Relaxed surfaces of SiMgAl2N4 (Pmn21)

Miller indices refer to the conventional cell with roughly a = 6.3 Å, b = 5.3 Å, c = 5.0 Å. A slab's termination, or an adsorbate's site, needn't be the most stable one. Unless it was free, the lattice is the bulk crystal's, which may come from another functional.

A (110) slab (12 Al, 6 Mg, 24 N and 6 Si atoms), relaxed in r2SCAN:
48
Lattice="4.9824 0 0 0 8.2717 0 0 0 25.8266" pbc="T T F"
Mg 2.48 7.623 7.168
N 0.473 7.735 7.262
N 3.126 5.799 7.597
Al 4.88 6.086 7.697
N 0.624 2.2 8.28
Al 2.4 2.261 8.443
Si 0.025 0.589 8.478
N 3.237 0.658 8.594
N 0.738 5.134 9.022
Si 2.488 5.238 9.066
N 3.103 3.622 9.407
Al 0.001 3.478 9.476
N 0.606 0.066 10.077
Al 2.491 8.152 10.192
N 2.906 6.311 10.441
Mg 0.059 6.395 10.546
Mg 2.54 2.898 11.286
N 0.414 2.954 11.312
Al 0.005 1.091 11.525
N 3.099 0.941 11.641
Al 2.496 5.787 12.227
N 0.616 5.648 12.372
Si 4.972 4.046 12.637
N 3.227 4.136 12.747
N 0.736 0.316 13.079
Si 2.48 0.407 13.19
N 3.107 7.076 13.455
Al 0.005 6.937 13.6
N 0.608 3.512 14.186
Al 2.497 3.362 14.302
N 2.905 1.499 14.514
Mg 0.049 1.554 14.541
Mg 2.551 6.329 15.281
N 0.415 6.413 15.385
Al 4.982 4.572 15.634
N 3.097 4.387 15.749
N 0.612 0.831 16.42
Al 2.492 0.975 16.351
Si 4.979 7.487 16.761
N 3.23 7.59 16.805
N 0.746 3.794 17.232
Si 2.516 3.864 17.349
Al 4.892 2.192 17.384
N 3.115 2.252 17.546
Al 2.389 6.638 18.13
N 0.635 6.925 18.23
N 2.964 4.989 18.564
Mg 4.971 5.101 18.658

A (113) slab (28 Al, 14 Mg, 56 N and 14 Si atoms), relaxed in r2SCAN with the first 42 atoms held:
112
Lattice="8.2717 0 0 2.0342 13.2043 0 0 0 24.9734" pbc="T T F"
N 0.489 0.693 10.696
Al 6.944 6.285 10.658
N 6.172 7.997 10.749
Si 9.691 12.522 10.79
N 3.238 7.256 10.918
Mg 3.99 5.342 11.095
N 8.8 6.222 11.133
Al 6.81 11.622 11.173
N 8.085 13.007 11.265
Al 1.078 4.408 11.423
Mg 3.898 10.725 11.592
N 5.151 12.359 11.661
Si 6.468 3.497 11.778
N 5.93 5.155 11.774
Al 9.215 9.745 11.938
N 1.957 11.333 11.947
Al 3.509 2.511 12.196
N 7.359 10.123 12.234
N 2.737 4.222 12.287
Si 6.256 8.748 12.328
N 8.075 3.482 12.456
Mg 0.555 1.567 12.633
N 5.365 2.447 12.671
Al 3.375 7.848 12.711
N 4.649 9.232 12.803
Al 5.914 0.633 12.961
Mg 8.734 6.95 13.13
N 1.716 8.585 13.199
N 2.495 1.38 13.312
Si 5.067 12.926 13.316
Al 5.78 5.97 13.476
N 6.794 7.559 13.485
Al 2.108 11.94 13.734
N 7.573 0.447 13.825
N 3.924 6.348 13.772
Si 2.82 4.973 13.866
N 6.674 12.911 13.994
Al 8.211 4.073 14.249
Mg 7.425 10.997 14.171
N 3.964 11.876 14.209
N 1.214 5.458 14.341
Al 4.513 10.063 14.499
N 7.478 12.959 7.259
Si 6.329 1.161 7.535
N 9.374 9.939 7.504
Al 9.045 8.206 7.58
Al 3.854 0.888 7.733
N 7.298 7.964 7.703
Mg 1.102 0.433 7.817
N 2.419 2.011 7.77
N 7.844 1.578 7.88
N 5.16 2.259 7.952
Si 6.182 6.86 8.056
Al 8.289 11.47 8.074
N 4.59 7.277 8.231
Al 3.324 6.046 8.44
N 1.647 6.763 8.5
Mg 8.666 5.088 8.617
N 4.735 12.718 8.658
N 6.662 5.415 8.792
Al 5.56 3.819 8.87
Si 5.152 11.154 9.011
Si 2.675 2.978 9.128
N 3.77 4.434 9.118
Al 2.082 10.201 9.054
N 9.682 11.877 9.23
N 6.773 10.938 9.327
Mg 7.436 9.079 9.531
N 3.989 10.021 9.516
Al 8.16 2.192 9.604
N 1.145 3.597 9.721
Al 4.504 8.221 9.869
Mg 5.289 1.381 10.208
N 6.55 2.937 10.186
N 9.393 8.943 10.231
Si 1.613 7.31 10.266
Al 2.33 0.359 10.419
N 3.331 1.926 10.428
Mg 5.325 3.211 14.545
N 6.529 4.759 14.688
N 9.342 10.8 14.826
Si 1.576 9.153 14.867
Al 2.375 2.217 15.081
N 3.355 3.841 15.084
N 0.511 2.507 15.334
Al 6.914 8.082 15.348
Si 7.734 1.066 15.441
N 6.174 9.837 15.371
N 3.228 9.185 15.53
N 8.772 8.015 15.725
Al 4.861 0.244 15.779
Mg 3.968 7.343 15.75
N 6.116 1.707 15.934
Al 0.964 6.128 16.067
N 5.829 6.948 16.286
N 3.396 1.302 16.441
Si 6.406 5.379 16.393
N 10.274 13.133 16.577
Al 3.577 4.905 16.693
Si 6.141 10.911 16.688
Al 9.24 11.541 16.687
N 7.406 11.975 16.751
Al 4.779 2.462 16.947
Mg 3.981 13.021 16.862
Mg 7.855 3.205 17.028
N 7.976 5.151 17.001
N 2.576 6.355 16.955
Al 3.274 10.197 17.111
N 5.188 4.203 17.219
N 4.713 11.205 17.43
Mg 1.428 8.232 17.574
N 1.649 10.202 17.776

A (010) slab (8 Al, 4 Mg, 16 N and 4 Si atoms), relaxed in r2SCAN:
32
Lattice="4.9824 0 0 0 6.3249 0 0 0 23.4648" pbc="T T F"
N 2.935 3.162 7.199
Mg 4.954 3.162 7.213
N 3.237 0 7.527
Si 4.86 0 7.756
Al 2.527 1.652 8.096
Al 2.527 4.673 8.096
N 0.628 1.433 8.185
N 0.628 4.892 8.185
Al 4.971 1.605 10.01
N 3.098 1.755 9.96
N 3.098 4.569 9.96
Al 4.971 4.72 10.01
N 0.738 3.162 10.678
Mg 2.539 0 10.833
Si 2.489 3.162 10.775
N 0.422 0 10.959
N 2.913 3.162 12.506
Mg 0.047 3.162 12.632
Si 4.98 0 12.689
N 3.23 0 12.787
N 0.607 1.407 13.505
Al 2.48 1.557 13.455
Al 2.48 4.768 13.455
N 0.607 4.918 13.505
N 3.119 1.73 15.279
N 3.119 4.595 15.279
Al 0.036 1.51 15.369
Al 0.036 4.814 15.369
Si 2.368 3.162 15.709
N 0.745 3.162 15.938
N 0.444 0 16.265
Mg 2.463 0 16.252

A (101) slab (24 Al, 12 Mg, 48 N and 12 Si atoms), relaxed in r2SCAN with the first 36 atoms held:
96
Lattice="8.0516 0 0 0 10.6612 0 0 0 26.0616" pbc="T T F"
Mg 6.481 0.861 11.074
Mg 2.455 4.47 11.074
Mg 6.481 6.191 11.074
Mg 2.455 9.8 11.074
N 2.034 1.084 11.609
N 6.059 4.247 11.609
N 2.034 6.415 11.609
N 6.059 9.577 11.609
Al 3.734 1.772 12.019
Al 7.76 3.559 12.019
Al 3.734 7.103 12.019
Al 7.76 8.889 12.019
N 7.518 1.783 12.602
N 3.492 3.548 12.602
N 7.518 7.114 12.602
N 3.492 8.878 12.602
Si 0.953 0.954 12.981
Si 4.979 4.376 12.981
Si 0.953 6.285 12.981
Si 4.979 9.707 12.981
N 4.712 0.758 13.319
N 0.686 4.572 13.319
N 4.712 6.089 13.319
N 0.686 9.903 13.319
Al 6.205 1.772 13.966
Al 2.179 3.559 13.966
Al 6.205 7.103 13.966
Al 2.179 8.889 13.966
N 1.669 1.783 14.337
N 5.695 3.548 14.337
N 1.669 7.114 14.337
N 5.695 8.878 14.337
Mg 3.398 0.861 14.988
Mg 7.424 4.47 14.988
Mg 3.398 6.191 14.988
Mg 7.424 9.8 14.988
Mg 5.254 4.08 7.461
Mg 1.228 6.581 7.461
N 4.984 1.702 7.656
N 1.15 4.543 7.7
N 5.176 6.118 7.7
N 0.958 8.959 7.656
Al 6.629 1.737 8.346
Al 2.604 8.924 8.346
Al 2.458 3.551 8.398
Al 6.483 7.111 8.398
N 2.447 1.806 8.731
N 6.473 8.855 8.731
N 6.665 3.544 8.77
N 2.639 7.117 8.77
Si 3.98 1.101 8.914
Si 8.006 9.56 8.914
Si 0.052 4.446 9.011
Si 4.078 6.215 9.011
N 7.76 0.665 9.336
N 3.734 9.996 9.336
N 3.78 4.489 9.378
N 7.806 6.172 9.378
Al 1.18 1.696 10.008
Al 5.206 8.965 10.008
Al 5.275 3.506 10.083
Al 1.249 7.155 10.083
N 4.755 1.758 10.44
N 0.749 3.559 10.406
N 4.775 7.102 10.406
N 0.729 8.903 10.44
N 7.012 1.058 15.525
N 2.986 9.604 15.525
N 2.927 4.184 15.591
N 6.953 6.477 15.591
Al 0.64 1.746 15.887
Al 4.661 3.624 15.92
Al 0.636 7.037 15.92
Al 4.666 8.915 15.887
N 0.326 3.518 16.53
N 4.352 7.144 16.53
N 4.552 1.802 16.555
N 0.526 8.859 16.555
Si 6.041 0.961 16.994
Si 1.83 4.316 17.013
Si 5.855 6.345 17.013
Si 2.016 9.7 16.994
N 5.59 4.648 17.188
N 1.564 6.013 17.188
N 1.723 0.758 17.252
N 5.749 9.904 17.252
Al 3.119 1.946 17.626
Al 6.862 3.49 17.608
Al 2.836 7.171 17.608
Al 7.145 8.715 17.626
N 6.814 1.815 18.282
N 2.788 8.846 18.282
N 2.29 3.329 18.359
N 6.316 7.333 18.359
Mg 0.734 1.936 18.651
Mg 4.76 8.726 18.651

A (210) slab (16 Al, 8 Mg, 32 N and 8 Si atoms), relaxed in r2SCAN:
64
Lattice="4.9824 0 0 0 12.3962 0 0 0 23.6881" pbc="T T F"
N 0.645 11.866 7.152
N 0.726 8.478 7.278
Mg 2.488 2.441 7.383
N 0.475 2.558 7.476
N 0.615 5.453 7.49
Al 2.382 5.541 7.602
Si 2.294 8.592 7.642
Al 2.338 11.725 7.556
N 3.124 7.164 8.026
Mg 0.019 10.202 8.028
Al 0.051 0.889 8.122
Si 0.031 3.993 8.23
Al 0.016 7.058 8.161
N 2.949 10.057 8.178
N 3.24 4.125 8.32
N 3.141 0.774 8.366
N 0.755 0.677 9.941
N 0.617 4.062 9.909
Si 2.485 0.796 10.01
Al 2.488 3.91 10.071
N 0.409 7.149 10.086
Mg 2.536 7.055 10.126
Al 2.486 10.16 10.089
N 0.61 10.057 10.151
N 3.117 11.761 10.789
Mg 0.067 2.336 10.89
N 2.932 2.261 10.88
Al 0.007 5.48 10.927
Si 4.977 8.638 10.938
Al 0.023 11.68 10.922
N 3.227 8.733 11.029
N 3.106 5.366 11.108
N 0.615 8.644 12.58
N 0.736 5.277 12.659
Si 2.486 5.371 12.75
Al 2.514 2.33 12.766
Al 2.498 8.53 12.761
N 0.441 11.748 12.808
Mg 2.558 11.674 12.798
N 0.626 2.249 12.899
N 3.101 3.953 13.537
Al 4.977 3.849 13.599
N 2.901 6.861 13.602
Mg 0.045 6.955 13.562
Al 4.979 10.1 13.617
Si 4.976 0.818 13.678
N 3.246 0.936 13.747
N 3.108 9.948 13.779
N 0.65 0.84 15.322
N 0.748 9.885 15.368
N 0.458 3.953 15.51
Al 2.507 6.952 15.527
Si 2.523 10.017 15.458
Al 2.542 0.725 15.566
Mg 2.51 3.808 15.66
N 0.632 6.846 15.662
Si 4.786 5.418 16.047
Al 4.829 2.285 16.132
Al 4.873 8.469 16.086
N 3.106 8.557 16.199
N 2.966 11.452 16.212
Mg 4.979 11.569 16.305
N 3.217 5.532 16.41
N 3.136 2.143 16.536

A (100) slab (8 Al, 4 Mg, 16 N and 4 Si atoms), relaxed in r2SCAN with the first 16 atoms held:
32
Lattice="4.9824 0 0 0 5.3306 0 0 0 25.5678" pbc="T T F"
Si 4.966 0.954 10.322
N 3.22 1.084 10.322
Mg 2.538 4.47 10.322
N 0.415 4.572 10.322
N 0.606 1.783 11.725
Al 2.49 1.772 11.912
Al 4.981 3.559 11.895
N 3.097 3.548 12.083
N 2.906 0.758 13.485
Mg 0.047 0.861 13.485
N 0.728 4.247 13.485
Si 2.475 4.376 13.485
N 3.097 3.548 14.887
Al 2.49 1.772 15.058
Al 4.981 3.559 15.075
N 0.606 1.783 15.245
Mg 4.98 0.827 7.149
N 2.964 0.763 7.218
N 0.74 4.281 7.193
Si 2.335 4.583 7.464
N 3.123 3.523 8.531
Al 2.488 1.77 8.706
Al 0.014 3.553 8.72
N 0.606 1.78 8.907
N 3.234 1.078 16.646
Si 4.982 0.949 16.672
Mg 2.535 4.498 16.72
N 0.428 4.573 16.652
N 0.642 1.784 18.049
Al 2.433 1.981 18.051
Al 4.85 3.446 18.054
N 3.123 3.563 18.43
